Relaxed surfaces of Sc3As2Se (Immm)

Miller indices refer to the conventional cell with roughly a = 3.9 Å, b = 5.5 Å, c = 11.6 Å. A slab's termination, or an adsorbate's site, needn't be the most stable one. Unless it was free, the lattice is the bulk crystal's, which may come from another functional.

A (010) slab (6 As, 9 Sc and 3 Se atoms), relaxed in RPBE:
18
Lattice="3.9155 0 0 0 11.7681 0 0 0 20.4224" pbc="T T F"
As 1.958 1.948 7.331
Se 1.958 5.884 7.294
As 1.958 9.82 7.331
Sc 0 0 7.567
Sc 0 3.819 7.602
Sc 0 7.949 7.602
Se 0 0 10.211
Sc 1.958 2.029 10.211
As 0 3.945 10.211
Sc 1.958 5.884 10.211
As 0 7.823 10.211
Sc 1.958 9.739 10.211
Sc 0 3.819 12.82
Sc 0 7.949 12.82
Sc 0 0 12.855
As 1.958 1.948 13.091
Se 1.958 5.884 13.128
As 1.958 9.82 13.091

A (010) slab with N added as an adsorbate (12 As, 1 N, 18 Sc and 6 Se atoms), relaxed in RPBE with the first 24 atoms held:
37
Lattice="7.8311 0 0 0 11.7681 0 0 0 20.4224" pbc="T T F"
Se 1.958 5.884 6.044
Se 5.873 5.884 6.044
As 1.958 1.948 6.081
As 5.873 1.948 6.081
As 1.958 9.82 6.081
As 5.873 9.82 6.081
Sc 0 0 6.317
Sc 3.916 0 6.317
Sc 0 3.819 6.352
Sc 3.916 3.819 6.352
Sc 0 7.949 6.352
Sc 3.916 7.949 6.352
Se 0 0 8.961
Se 3.916 0 8.961
Sc 1.958 2.029 8.961
Sc 5.873 2.029 8.961
As 0 3.945 8.961
As 3.916 3.945 8.961
Sc 1.958 5.884 8.961
Sc 5.873 5.884 8.961
As 0 7.823 8.961
As 3.916 7.823 8.961
Sc 1.958 9.739 8.961
Sc 5.873 9.739 8.961
Sc 3.919 7.95 11.565
Sc 7.828 7.95 11.565
Sc 4.033 11.693 11.604
Sc 7.714 11.693 11.604
Sc 0.2 3.792 11.717
Sc 3.716 3.792 11.717
As 1.958 1.626 11.826
As 5.873 1.954 11.836
Se 5.873 5.872 11.846
Se 1.958 6.103 11.771
As 1.958 9.832 11.792
As 5.873 9.766 11.887
N 1.958 3.348 12.633

A (010) slab with N added as an adsorbate (12 As, 1 N, 18 Sc and 6 Se atoms), relaxed in RPBE with the first 24 atoms held:
37
Lattice="7.8311 0 0 0 11.7681 0 0 0 20.4224" pbc="T T F"
Se 1.958 5.884 6.044
Se 5.873 5.884 6.044
As 1.958 1.948 6.081
As 5.873 1.948 6.081
As 1.958 9.82 6.081
As 5.873 9.82 6.081
Sc 0 0 6.317
Sc 3.916 0 6.317
Sc 0 3.819 6.352
Sc 3.916 3.819 6.352
Sc 0 7.949 6.352
Sc 3.916 7.949 6.352
Se 0 0 8.961
Se 3.916 0 8.961
Sc 1.958 2.029 8.961
Sc 5.873 2.029 8.961
As 0 3.945 8.961
As 3.916 3.945 8.961
Sc 1.958 5.884 8.961
Sc 5.873 5.884 8.961
As 0 7.823 8.961
As 3.916 7.823 8.961
Sc 1.958 9.739 8.961
Sc 5.873 9.739 8.961
Sc 3.916 0.099 11.606
Sc 0 3.815 11.574
Sc 3.916 3.813 11.577
Sc 3.916 7.817 11.577
Sc 0 8.047 11.676
Sc 0 11.652 11.708
As 1.947 1.969 11.842
As 5.884 1.969 11.842
As 2.137 9.821 11.794
As 5.694 9.821 11.794
Se 1.95 5.859 11.88
Se 5.881 5.859 11.88
N 0 9.825 12.598

A (103) slab with N added as an adsorbate (6 As, 1 N, 9 Sc and 3 Se atoms), relaxed in RPBE with the first 12 atoms held:
19
Lattice="5.5224 0 0 -2.7612 8.3137 0 0 0 20.5699" pbc="T T F"
As 2.761 2.801 6.146
As 2.761 8.301 6.119
Se 0 5.537 6.164
Sc 2.761 0.077 6.41
Sc 0 2.696 6.393
Sc 2.761 5.549 6.435
As 2.761 0.03 9.031
Se 0 2.781 9.035
Sc 2.761 2.781 9.035
As 2.761 5.533 9.039
Sc 2.761 8.265 8.99
Sc 0 5.611 9.08
Sc 2.726 5.599 11.663
Sc 2.598 0.123 11.768
Se 2.573 8.258 11.786
Sc 0.399 2.731 11.877
As 3.136 2.943 11.924
As -0.007 5.556 11.897
N 1.913 1.75 12.781

A (103) slab (6 As, 9 Sc and 3 Se atoms), relaxed in RPBE with the first 12 atoms held:
18
Lattice="5.5224 0 0 -2.7612 8.3137 0 0 0 20.5699" pbc="T T F"
As 2.761 2.801 6.146
As 2.761 8.301 6.119
Se 0 5.537 6.164
Sc 2.761 0.077 6.41
Sc 0 2.696 6.393
Sc 2.761 5.549 6.435
As 2.761 0.03 9.031
Se 0 2.781 9.035
Sc 2.761 2.781 9.035
As 2.761 5.533 9.039
Sc 2.761 8.265 8.99
Sc 0 5.611 9.08
Sc 2.749 0.016 11.635
Sc -0.011 2.868 11.676
Sc 2.747 5.488 11.659
Se 5.51 0.03 11.904
As 2.746 2.763 11.922
As -0.015 5.578 11.942

A (010) slab with Sc3Se3 beyond the crystal's formula (14 As, 24 Sc and 10 Se atoms), relaxed in r2SCAN:
48
Lattice="3.8644 0 0 0 23.2369 0 0 0 28.5709" pbc="T T F"
Se 1.932 19.352 9.352
Se 0 0.184 9.919
As 0 15.266 10.007
As 0 3.975 10.1
Se 0 11.509 10.126
As 0 7.74 10.178
Sc 1.932 16.996 10.224
Sc 1.932 21.643 10.291
Sc 1.932 2.166 10.352
Sc 1.932 5.853 10.391
Sc 1.932 13.437 10.434
Sc 1.932 9.549 10.487
Sc 0 0.028 12.831
Se 1.932 17.436 12.81
Sc 0 19.478 12.845
As 1.932 1.952 12.94
Sc 0 3.82 12.933
Sc 0 15.372 12.875
As 1.932 21.339 12.855
Se 1.932 5.812 13.019
Sc 0 7.796 13.01
Sc 0 11.605 12.981
As 1.932 13.495 13.022
As 1.932 9.68 13.089
As 0 15.551 15.549
As 0 19.366 15.482
Sc 1.932 1.99 15.638
As 0 3.858 15.631
Sc 1.932 17.441 15.59
Sc 1.932 21.251 15.561
Se 0 23.234 15.552
Sc 1.932 5.781 15.74
As 0 7.707 15.716
Sc 1.932 9.568 15.726
Sc 1.932 13.674 15.696
Se 0 11.611 15.761
Sc 0 15.609 18.137
Sc 0 19.498 18.084
Sc 0 3.643 18.219
Sc 0 23.194 18.18
Sc 0 7.403 18.28
Sc 0 12.05 18.347
Se 1.932 17.537 18.445
As 1.932 21.306 18.393
As 1.932 1.834 18.471
As 1.932 13.78 18.564
Se 1.932 5.625 18.652
Se 0 9.694 19.219

A (010) slab with Se2 beyond the crystal's formula (16 As, 24 Sc and 10 Se atoms), relaxed in r2SCAN:
50
Lattice="3.8644 0 0 0 23.2369 0 0 0 25.8367" pbc="T T F"
As 1.932 1.887 7.409
Se 1.932 5.624 7.363
Se 1.932 17.613 7.363
As 1.932 21.35 7.409
Sc 0 0 7.575
Sc 0 3.824 7.582
Sc 0 19.413 7.582
Sc 1.932 5.904 9.98
Sc 1.932 17.333 9.98
As 0 7.821 10.125
Se 0 11.618 10.051
As 0 15.416 10.125
Se 0 0 10.218
Sc 1.932 2.026 10.182
As 0 3.922 10.224
As 0 19.315 10.224
Sc 1.932 21.211 10.182
Sc 1.932 9.635 10.323
Sc 1.932 13.602 10.323
Sc 0 0 12.918
As 1.932 1.932 12.918
Sc 0 3.829 12.918
Se 1.932 5.828 12.918
Sc 0 7.789 12.918
As 1.932 9.707 12.918
Sc 0 11.618 12.918
As 1.932 13.53 12.918
Sc 0 15.448 12.918
Se 1.932 17.409 12.918
Sc 0 19.408 12.918
As 1.932 21.305 12.918
Sc 1.932 9.635 15.513
Sc 1.932 13.602 15.513
Se 0 0 15.619
As 0 3.922 15.613
As 0 19.315 15.613
Sc 1.932 2.026 15.655
As 0 7.821 15.712
As 0 15.416 15.712
Sc 1.932 21.211 15.655
Se 0 11.618 15.785
Sc 1.932 5.904 15.857
Sc 1.932 17.333 15.857
Sc 0 0 18.262
Sc 0 3.824 18.255
Sc 0 19.413 18.255
As 1.932 1.887 18.428
As 1.932 21.35 18.428
Se 1.932 5.624 18.473
Se 1.932 17.613 18.473
